Relaxed surfaces of La2Bi2Ti3O12 (Aea2)

Miller indices refer to the conventional cell with roughly a = 5.4 Å, b = 33.0 Å, c = 5.4 Å. A slab's termination, or an adsorbate's site, needn't be the most stable one. Unless it was free, the lattice is the bulk crystal's, which may come from another functional.

A (171) slab (16 Bi, 16 La, 96 O and 24 Ti atoms), relaxed in r2SCAN with the first 60 atoms held:
152
Lattice="7.6906 0 0 1.9803 21.3405 0 0 0 27.5075" pbc="T T F"
O 7.697 17.333 11.525
O 7.568 11.724 11.647
Ti 1.805 11.889 11.812
Ti 5.652 11.89 11.81
O 3.702 5.954 11.927
La 3.712 9.066 11.991
La 7.563 9.07 11.986
Ti 1.782 6.177 12.115
Ti 5.628 6.177 12.115
La 3.695 3.283 12.246
La 7.547 3.287 12.241
Bi 7.923 15.147 12.186
O 7.547 6.407 12.295
Bi 3.894 15.032 12.328
Bi 2.164 18.338 12.302
Ti 1.774 0.457 12.429
Ti 5.617 0.456 12.43
Bi 5.825 18.223 12.444
O 3.689 0.651 12.558
O 1.978 13.402 12.71
O 7.526 0.908 12.79
O 5.637 10.238 12.927
O 5.394 13.133 13.042
O 5.766 16.113 13.011
O 2.004 16.173 12.953
O 2.007 7.8 13.135
O 1.774 10.501 13.152
O 5.615 4.741 13.42
O 5.395 7.513 13.489
O 1.991 2.422 13.719
O 1.769 5.193 13.788
O 5.379 2.134 14.073
O 3.909 18.183 14.117
O 7.567 20.768 14.063
O 3.74 21.042 14.275
O 7.543 9.02 14.427
O 7.764 14.953 14.439
O 7.325 17.913 14.449
O 3.835 14.908 14.509
O 3.706 9.299 14.631
Ti 1.79 9.465 14.794
Ti 5.634 9.464 14.796
O 7.531 3.529 14.911
La 3.701 6.645 14.97
La 7.54 6.641 14.975
Ti 1.766 3.752 15.099
Ti 5.611 3.752 15.099
La 3.685 0.862 15.225
La 7.524 0.858 15.23
Bi 4.062 12.722 15.17
O 3.685 3.982 15.279
Bi 7.723 12.607 15.312
Bi 5.993 15.913 15.286
Bi 1.964 15.798 15.428
Ti 3.736 19.371 15.414
Ti 7.583 19.373 15.413
O 9.498 19.566 15.542
O 5.807 10.977 15.694
O 5.645 19.824 15.774
O 1.776 7.813 15.912
O 1.799 10.174 7.919
O 5.597 4.11 8.209
O 5.62 6.964 8.204
O 5.648 10.262 8.167
O 7.612 13.835 8.243
O 1.845 4.328 8.34
O 3.754 13.856 8.3
O 3.862 19.61 8.432
O 7.774 19.584 8.417
O 1.758 1.168 8.531
O 5.601 1.102 8.574
La 3.711 11.295 8.812
La 7.618 11.277 8.764
Ti 1.837 14.126 8.879
Ti 5.709 14.103 8.876
La 7.53 5.314 9.004
Ti 5.637 8.48 9.041
La 3.796 5.364 9.146
Ti 1.793 8.782 9.263
O 3.729 8.885 9.338
O 7.527 8.883 9.309
Bi 3.952 17.681 9.255
Bi 7.758 17.659 9.302
Bi 2.44 20.85 9.317
Bi 6.344 20.806 9.332
Ti 1.792 2.692 9.401
Ti 5.651 2.668 9.373
O 7.554 3.02 9.653
O 3.716 3.107 9.806
O 1.797 12.598 9.854
O 5.716 12.575 9.893
O 5.755 15.405 9.92
O 1.772 7.094 10.04
O 1.807 15.372 10.014
O 1.992 18.398 10.037
O 5.841 18.455 10.004
O 1.732 9.97 10.628
O 5.853 4.998 10.678
O 5.632 7.973 10.871
O 1.573 4.602 11.102
O 7.636 20.573 11.109
O 1.735 1.883 11.172
O 5.632 2.114 11.308
O 3.816 11.459 11.309
O 3.475 20.395 11.308
O 3.922 17.342 11.456
O 5.851 13.734 15.912
O 5.823 5.462 16.033
O 1.924 13.675 15.996
O 5.582 8.169 16.097
O 1.48 10.675 16.089
O 1.749 2.161 16.282
O 1.454 5.034 16.468
O 7.724 21.285 16.588
O 5.633 2.734 16.698
O 3.771 18.001 16.808
O 7.779 15.693 16.982
O 7.513 18.59 17.234
O 3.612 20.825 17.18
O 3.703 6.535 17.356
O 3.94 12.715 17.351
O 7.681 12.546 17.457
O 7.556 6.933 17.595
Ti 1.818 6.882 17.833
Ti 5.644 6.993 17.825
Ti 1.743 1.422 17.947
O 3.281 15.481 17.861
O 3.623 1.038 17.95
Bi 4.184 9.999 18.069
O 7.579 1.167 18.165
La 3.8 4.163 18.208
Bi 8.37 10.108 18.163
Bi 2.101 13.526 18.2
Ti 7.547 17.017 18.184
La 5.622 19.924 18.237
Ti 5.617 1.248 18.278
La 7.534 4.242 18.29
Bi 5.812 13.222 18.321
La 9.417 19.853 18.281
Ti 3.848 17.195 18.42
O 2.122 8.604 18.562
O 5.719 17.055 18.727
O 1.837 2.903 18.93
O 5.652 5.496 18.869
O 5.302 8.414 18.886
O 2.209 11.32 18.869
O 1.787 5.613 19.049
O 5.61 11.294 19.019
O 9.051 17.357 19.02
O 7.534 20.956 19.237
O 5.508 2.738 19.251
O 3.691 18.805 19.311

A (100) slab (8 Bi, 8 La, 48 O and 12 Ti atoms), relaxed in r2SCAN with the first 30 atoms held:
76
Lattice="5.4264 0 0 2.7132 16.5617 0 0 0 26.5373" pbc="T T F"
O 2.406 5.982 11.603
O 5.164 14.659 11.583
Bi 5.533 7.006 11.777
Ti 2.456 0 11.906
La 5.171 2.164 11.911
Ti 2.466 4.241 11.908
Ti 5.179 12.32 11.905
La 2.458 14.398 11.902
Bi 2.82 9.555 12.036
O 2.451 1.903 12.229
O 5.119 10.579 12.209
O 6.746 8.276 13.21
O 1.089 4.009 13.257
O 3.802 4.009 13.281
O 4.033 8.276 13.328
O 3.808 12.898 13.275
O 6.522 12.898 13.262
O 3.807 16.27 13.268
O 6.52 16.27 13.27
O 5.164 1.903 14.308
O 2.406 10.579 14.328
Bi 5.533 9.555 14.501
Ti 5.169 0 14.631
La 2.458 2.164 14.627
Ti 5.179 4.241 14.63
Ti 2.466 12.32 14.632
La 5.171 14.398 14.636
Bi 2.82 7.006 14.761
O 5.119 5.982 14.934
O 2.451 14.659 14.954
O 0.63 0.733 8.009
O 4.946 8.548 7.968
O 4.208 3.28 8.05
O 3.915 12.68 8.084
O 6.119 16.273 8.208
Bi 3.366 7.516 8.79
La 2.429 1.804 8.924
O 2.281 10.49 8.965
La 5.085 14.364 9.127
Ti 7.73 16.374 9.082
Ti 2.658 12.238 9.246
Ti 4.903 4.202 9.341
O 4.767 6.014 9.355
Bi 5.606 9.881 9.446
O 2.49 14.525 9.389
O 0.998 3.523 10.251
O 6.36 12.586 10.37
O 1.145 0.174 10.517
O 6.693 8.381 10.542
O 3.954 0.487 10.59
O 3.719 3.58 10.6
O 4.033 8.367 10.625
O 3.662 12.455 10.752
O 6.375 12.455 15.785
O 1.241 0.487 15.948
O 1.006 3.58 15.937
O 6.746 8.367 15.912
O 3.858 0.174 16.02
O 3.979 8.381 15.995
O 3.646 12.586 16.167
O 3.711 3.523 16.286
Bi 2.893 9.881 17.091
O 5.203 14.525 17.149
Ti 2.19 4.202 17.196
O 2.054 6.014 17.182
Ti 5.372 12.238 17.291
La 2.372 14.364 17.41
Ti 5.017 16.374 17.455
La 5.142 1.804 17.614
O 4.994 10.49 17.572
Bi 6.079 7.516 17.747
O 3.406 16.273 18.329
O 3.343 0.733 18.528
O 1.495 3.28 18.487
O 6.629 12.68 18.453
O 2.233 8.548 18.57

A (151) slab (16 Bi, 16 La, 96 O and 24 Ti atoms), relaxed in r2SCAN with the first 66 atoms held:
152
Lattice="7.6906 0 0 -1.8815 19.1494 0 0 0 30.0469" pbc="T T F"
La -0.144 2.081 12.07
La 3.695 2.078 12.075
O 2.007 6.679 12.25
O 0.073 13.948 12.423
O 3.835 13.914 12.5
O 5.395 6.451 12.644
Ti -0.108 18.465 12.696
Ti 3.736 18.464 12.698
O 1.808 18.677 12.794
O 5.615 3.702 13.009
O 5.645 18.967 12.983
Bi 5.993 15.028 13.11
O 1.769 4.206 13.301
O -0.148 8.085 13.336
Bi 1.964 14.937 13.268
O 3.706 8.393 13.494
Bi 4.062 11.858 13.493
Ti 1.79 8.583 13.629
Ti 5.634 8.582 13.631
O 1.991 1.457 13.665
Bi 0.033 11.767 13.651
O 5.379 1.229 14.059
O 5.833 12.991 14.091
La -0.15 5.821 14.248
La 3.701 5.825 14.243
O 1.904 12.941 14.158
O 5.807 10.216 14.282
O 3.705 17.703 14.471
O -0.122 18.006 14.637
O -0.16 2.737 14.67
O 1.532 10.002 14.652
Ti 1.766 2.987 14.821
Ti 5.611 2.987 14.821
O 0.047 15.158 14.927
O 3.685 3.242 14.963
O 1.776 7.125 14.99
O 5.603 7.419 15.171
O 3.463 14.943 15.297
La 7.524 0.148 15.401
La 3.685 0.151 15.396
O 5.836 4.749 15.576
O 3.902 12.017 15.749
O -0.027 11.984 15.825
O 1.533 4.52 15.97
Ti -0.126 16.534 16.024
Ti 3.721 16.535 16.022
O 5.637 16.747 16.119
O 1.753 1.771 16.334
O 1.783 17.037 16.308
Bi 2.131 13.098 16.436
O 5.598 2.276 16.627
Bi 5.792 13.006 16.594
O 3.681 6.155 16.661
O -0.156 6.463 16.819
Bi 0.2 9.928 16.819
Ti 1.772 6.651 16.956
Ti 5.619 6.652 16.955
Bi 3.862 9.836 16.977
O 3.938 18.676 16.991
O 1.971 11.061 17.416
O -0.365 18.448 17.385
O 5.733 11.011 17.483
La -0.16 3.894 17.568
La 3.679 3.891 17.574
O 1.945 8.286 17.608
O -0.156 15.773 17.797
O 5.59 2.536 8.013
O 1.861 2.581 8.097
O -0.075 18.581 8.717
La -0.04 3.673 8.755
La 3.743 3.693 8.804
O 3.651 18.631 8.785
O 0.07 15.653 9.102
O 3.953 15.688 9.077
Ti 5.66 1.13 9.343
Ti 1.793 1.02 9.357
O -0.123 1.416 9.534
O 1.481 5.519 9.631
O 1.877 8.476 9.598
O 3.722 1.586 9.714
Bi -1.457 16.864 9.798
Bi 2.481 16.988 9.752
O 4.087 10.001 9.902
O -0.223 10.142 9.946
O 5.694 6.246 9.95
Ti 1.674 10.242 10.246
O 1.97 12.024 10.189
Bi 0.183 13.798 10.191
Bi 3.889 13.815 10.245
O 5.927 3.391 10.417
Ti 5.693 10.406 10.59
O 1.573 3.123 10.78
La 0.019 7.55 10.784
La 3.749 7.69 10.82
O 2.011 14.804 10.834
O 5.823 14.826 10.898
O 1.747 0.501 11.24
O 3.701 4.711 11.171
O 5.629 0.756 11.347
Ti 1.779 4.912 11.352
Ti 5.671 5.008 11.387
O 5.576 11.823 11.634
O 3.77 17.065 11.609
O -0.146 5.197 11.733
O 5.712 8.919 11.674
O -0.378 16.895 11.88
O 1.74 9.613 11.971
O 3.698 16.022 17.949
O 3.667 0.763 17.991
Ti 1.768 1.104 18.119
Ti 5.586 1.098 18.123
O 5.285 8.068 18.08
O 5.601 5.222 18.276
O 7.512 1.246 18.405
O 1.728 5.522 18.493
O 3.825 13.245 18.504
O -0.318 13.056 18.687
La 1.806 17.411 18.741
O 1.971 2.827 18.841
La 5.581 17.397 18.763
O 0.06 10.242 19.019
O 3.845 10.168 19.14
O 5.317 2.58 19.285
Ti -0.145 14.721 19.264
Ti 3.717 14.826 19.363
O 1.751 14.843 19.601
Bi 5.876 11.15 19.673
O 5.645 15 19.665
O 3.66 18.946 19.663
Bi 1.933 11.03 19.768
O -0.177 4.226 19.926
O 1.857 0.436 20.116
Bi 0.388 7.779 20.078
Bi 4.428 7.906 20.127
O 3.682 4.569 20.154
O -0.094 16.836 20.177
Ti 1.747 4.705 20.344
Ti 5.639 4.737 20.317
O 3.647 16.589 20.565
O 5.95 9.214 20.69
O 5.899 6.477 20.809
O 1.811 9.173 20.78
La 7.406 2.038 20.978
La 3.773 2.176 21.107
O 1.443 6.267 21.166
Ti -0.112 18.212 21.296
Ti 3.665 18.308 21.41
O 1.716 3.242 21.562
O 5.732 18.353 21.627
O 5.655 3.601 21.707
O 1.691 18.313 21.799
O 5.593 0.886 22.051

A (131) slab (12 Bi, 12 La, 72 O and 18 Ti atoms), relaxed in r2SCAN with the first 41 atoms held:
114
Lattice="7.6906 0 0 1.9473 17.5373 0 0 0 26.4435" pbc="T T F"
O 5.836 3.83 11.361
O 7.534 15.075 11.451
Bi 7.891 9.151 11.599
O 3.707 15.404 11.557
O 1.533 3.68 11.791
Bi 3.862 9.091 11.772
O 5.733 10.34 12.047
O 1.971 10.376 11.971
La 5.632 16.819 12.056
La 9.471 16.817 12.062
O 3.681 5.416 12.16
O 7.535 5.749 12.257
Ti 1.772 5.96 12.356
Ti 5.619 5.96 12.354
O 3.876 12.662 12.382
O 1.753 1.05 12.67
O 1.945 7.688 12.686
O 7.292 12.522 12.786
O 5.598 1.601 12.862
O 5.361 7.548 13.089
Ti 3.703 14.222 13.197
Ti 7.55 14.222 13.196
O 1.775 14.448 13.251
O 5.612 14.769 13.381
La 3.679 3.367 13.485
La 7.53 3.369 13.479
O 7.767 16.509 13.74
O 7.731 9.735 13.784
O 3.802 9.717 13.865
O 5.605 4.787 13.967
O 1.742 5.111 14.089
O 3.464 16.359 14.171
Bi 5.96 10.926 14.253
Bi 1.931 10.866 14.426
O 3.669 0.418 14.485
Ti 1.749 0.692 14.585
Ti 5.595 0.692 14.585
O 7.514 0.969 14.676
O 1.974 2.566 14.992
O 3.672 13.811 15.083
O 7.535 14.14 15.188
Bi 4.271 10.334 7.948
O 3.69 16.6 7.957
O 7.669 16.653 8.035
Bi 7.795 10.291 8.095
O 5.948 11.551 8.129
O 1.886 11.453 8.242
O 7.835 6.564 8.33
O 5.661 8.677 8.276
O 5.623 5.045 8.364
O 3.546 6.742 8.39
La 3.806 0.267 8.491
La 7.59 0.365 8.521
Ti 5.441 6.851 8.672
Ti 1.747 7.122 8.926
O 5.418 2.188 9.002
O 7.978 13.696 9.148
O 1.779 2.937 9.182
O 3.539 13.734 9.221
O 1.528 8.784 9.471
Ti 7.63 15.344 9.549
Ti 3.763 15.452 9.52
O 5.674 15.658 9.597
La 3.785 4.425 9.812
La 7.533 4.54 9.785
O 1.824 16.013 9.816
O 4.05 10.808 9.978
O 7.528 10.827 10.129
Bi 1.971 12.439 10.093
O 2.115 0.254 10.197
O 1.8 5.938 10.328
O 5.546 6.586 10.457
O 5.363 0.063 10.593
Bi 5.738 12.099 10.618
O 7.534 1.657 10.724
Ti 5.609 1.93 10.818
Ti 1.799 2.02 10.843
O 3.687 2.291 11.098
Bi 4.112 7.824 15.441
O 5.353 2.337 15.496
La 1.738 15.575 15.634
Bi 7.814 7.618 15.669
O 5.792 9.256 15.744
La 5.606 15.597 15.657
O 7.509 4.186 15.762
O 1.914 9.214 15.805
O 3.698 4.482 15.912
Ti 1.769 4.661 16.021
Ti 5.625 4.736 16.025
O 5.821 6.531 16.264
O 7.549 17.174 16.345
O 1.751 0.353 16.625
O 1.583 6.331 16.61
Ti 3.695 13.158 16.766
O 3.529 11.336 16.869
O 7.46 11.44 16.941
Ti 7.55 13.344 16.927
O 5.525 13.334 16.96
O 1.746 13.416 16.975
La 7.404 2.246 17.168
La 3.754 2.366 17.277
O 3.686 15.226 17.269
O 1.711 3.449 17.542
O 3.952 8.545 17.543
O 5.651 3.839 17.613
O 7.715 8.567 17.611
Bi 6.113 9.906 17.739
Bi 2.286 9.756 17.795
O 7.433 15.007 17.789
Ti 3.679 16.812 18.078
Ti 7.515 16.993 18.184
O 5.583 1.212 18.492
O 5.494 17.031 18.495
O 9.538 16.997 18.464

A (111) slab (12 Bi, 12 La, 72 O and 18 Ti atoms), relaxed in r2SCAN with the first 40 atoms held:
114
Lattice="7.6906 0 0 -1.9144 16.6729 0 0 0 26.8975" pbc="T T F"
O 1.499 6.164 11.438
O 3.869 8.45 11.64
O -0.059 8.45 11.723
Bi 2.098 9.715 11.838
Bi 5.759 9.694 12.02
O -0.189 12.711 12.02
O 3.674 13.055 12.051
La 1.748 14.544 12.236
La 5.599 14.545 12.23
O 3.667 16.405 12.444
O 1.736 0.311 12.512
La -0.183 2.17 12.735
La 3.668 2.171 12.729
O 1.743 3.661 12.896
O 5.57 4.004 12.944
Bi 0.167 6.961 13.454
O 3.843 10.559 13.453
Bi 3.829 6.94 13.636
O 1.938 8.238 13.551
O 5.7 8.219 13.632
O -0.432 10.509 13.878
Ti -0.174 12.258 13.908
Ti 3.67 12.258 13.91
O 1.742 12.491 13.913
O 0.044 14.609 13.942
O 5.579 12.833 13.97
O 3.652 0.09 14.42
O 5.803 1.716 14.38
O 3.431 14.556 14.394
O 5.583 16.183 14.353
Ti -0.181 16.472 14.391
Ti 3.664 16.472 14.391
O 1.5 1.664 14.833
O 3.648 3.439 14.815
O -0.189 3.784 14.837
O 1.912 5.77 14.833
Ti 1.739 4.012 14.888
Ti 5.586 4.012 14.886
O 5.328 5.721 15.258
O 0.008 8.007 15.459
O 0.169 8.926 7.688
O 3.828 8.802 7.902
Bi 2.14 10.056 8.179
Bi 6.24 10.078 8.177
O 3.62 13.568 8.229
O -0.133 13.688 8.266
La 5.678 14.971 8.544
La 1.76 15.057 8.532
O 1.683 0.249 8.578
O 5.477 0.674 8.63
La -0.111 2.599 9.038
La 3.781 2.669 9.061
O 5.675 3.942 9.082
O 1.707 4.138 9.121
Bi 3.945 7.502 9.646
O -0.045 11.032 9.571
O 5.85 8.641 9.676
O 1.938 8.631 9.795
O 3.358 11.049 9.845
Bi 0.039 7.259 9.934
Ti 3.674 12.818 10.002
O 5.607 12.933 10.005
Ti -0.168 12.779 10.079
O 1.736 13.354 10.136
O 4.031 15.07 10.233
Ti 1.762 0.264 10.524
Ti 5.601 0.251 10.514
O 7.515 0.658 10.545
O -0.462 15.014 10.53
O 1.748 16.518 10.487
O 2.112 2.129 10.649
O 5.3 2.104 10.968
O -0.159 3.83 10.996
O 3.705 4.29 10.956
Ti 1.787 4.42 11.041
O 5.932 6.189 10.96
Ti 5.639 4.442 11.059
O 3.796 7.935 15.551
O 3.686 12.275 15.825
Bi 5.985 9.289 15.876
O -0.182 12.607 15.851
Bi 1.986 9.298 16.143
La 1.782 14.136 16.224
La 5.547 14.154 16.209
O -0.171 15.971 16.26
O 3.683 16.495 16.322
La -0.156 1.646 16.733
La 3.611 1.648 16.726
O 5.575 3.241 16.689
O 1.726 3.564 16.743
O -0.069 10.212 17.202
Bi 0.198 6.463 17.275
Bi 4.244 6.489 17.254
O 5.92 7.746 17.456
O 3.596 10.111 17.527
O 1.797 7.772 17.569
Ti 3.71 11.859 17.611
Ti -0.144 11.972 17.591
O 3.702 14.172 17.71
O 5.601 12.095 17.816
O 1.749 12.196 17.812
O -0.231 14.075 18.027
O 1.771 1.224 18.132
Ti -0.177 15.939 18.117
O 1.742 15.966 18.145
Ti 3.667 16.12 18.14
O 5.585 16.066 18.166
O 5.507 1.265 18.46
Ti 5.603 3.494 18.537
O 5.713 5.25 18.523
Ti 1.727 3.625 18.588
O -0.193 3.127 18.711
O 3.65 3.306 18.715
O 1.518 5.309 18.852
